Crystal record: CsKCu2Cd2S4 (Cmm2)

This crystal was modelled from CsCuCdSe2 (Cmme; itself a constructed crystal) by replacing Se by S, then replacing 50% of the Cs by K in an ordered pattern.

HSE06: hybrid DFT (our DFT code), gave the structure
r2SCAN: meta-GGA DFT (our DFT code), relaxed for itself
LDA+U: plane-wave DFT (our DFT code; an effective U of 5 eV on Cu d (orthogonalised atomic orbitals)), relaxed for itself

Computing times, on virtual CPUs of a shared AMD EPYC server
Method | k-points | One run
HSE06 (our DFT code) | 4×4×5 | 79 s on 4 CPUs
r2SCAN (our DFT code) | 4×4×5 | 90 s on 1 CPU
LDA+U (our DFT code) | 4×4×5 | 37 s on 1 CPU
mBJ (VASP) | 4×4×5 | not given
DD-r2SCANH (our DFT code) | 3×3×3 | 95 s on 2 CPUs
One run is the wall time to compute the 10-atom cell from scratch, at fixed geometry with those k-points, plus any analysis of its bands, orbitals and charges, which differs between methods. One run of DD-r2SCANH (our DFT code) leaves out the run for its permittivity.

A machine-learned potential finds that this structure, once disturbed, distorts and gains at least 6 meV per atom. The formation energy's elemental references include the S8 molecule.

Band gap (eV): HSE06 gives 3.00, r2SCAN gives 2.36, LDA+U gives 2.20
Formation energy (eV/atom): HSE06 gives −0.838, r2SCAN gives −0.869
Volume per atom (Å³): HSE06 gives 26.84, r2SCAN gives 26.06, LDA+U gives 23.47
Harmonic-mean electron mass (m_e): r2SCAN gives 0.406, LDA+U gives 0.307

In HSE06 the gap is indirect. mBJ in the program VASP disagrees on the harmonic-mean electron mass, giving 0.535 m_e. The hybrid DD-r2SCANH in our DFT code disagrees on the band gap, giving 3.79 eV.

At 0 K, HSE06 finds it unstable, with imaginary vibration at the zone centre (down to 28i cm⁻¹).

data_CsKCu2Cd2S4
_symmetry_space_group_name_H-M 'Cmm2'
_symmetry_Int_Tables_number 35
_cell_length_a 6.678
_cell_length_b 14.166
_cell_length_c 5.675
_cell_angle_alpha 90
_cell_angle_beta 90
_cell_angle_gamma 90
loop_
_atom_site_label
_atom_site_fract_x
_atom_site_fract_y
_atom_site_fract_z
Cu1 0 0.2547 0.0023
S1 0 0.3601 0.2754
S2 0 0.1482 0.7306
Cd1 0.25 0.25 0.4943
K1 0 0.5 0.758
Cs1 0 0 0.2367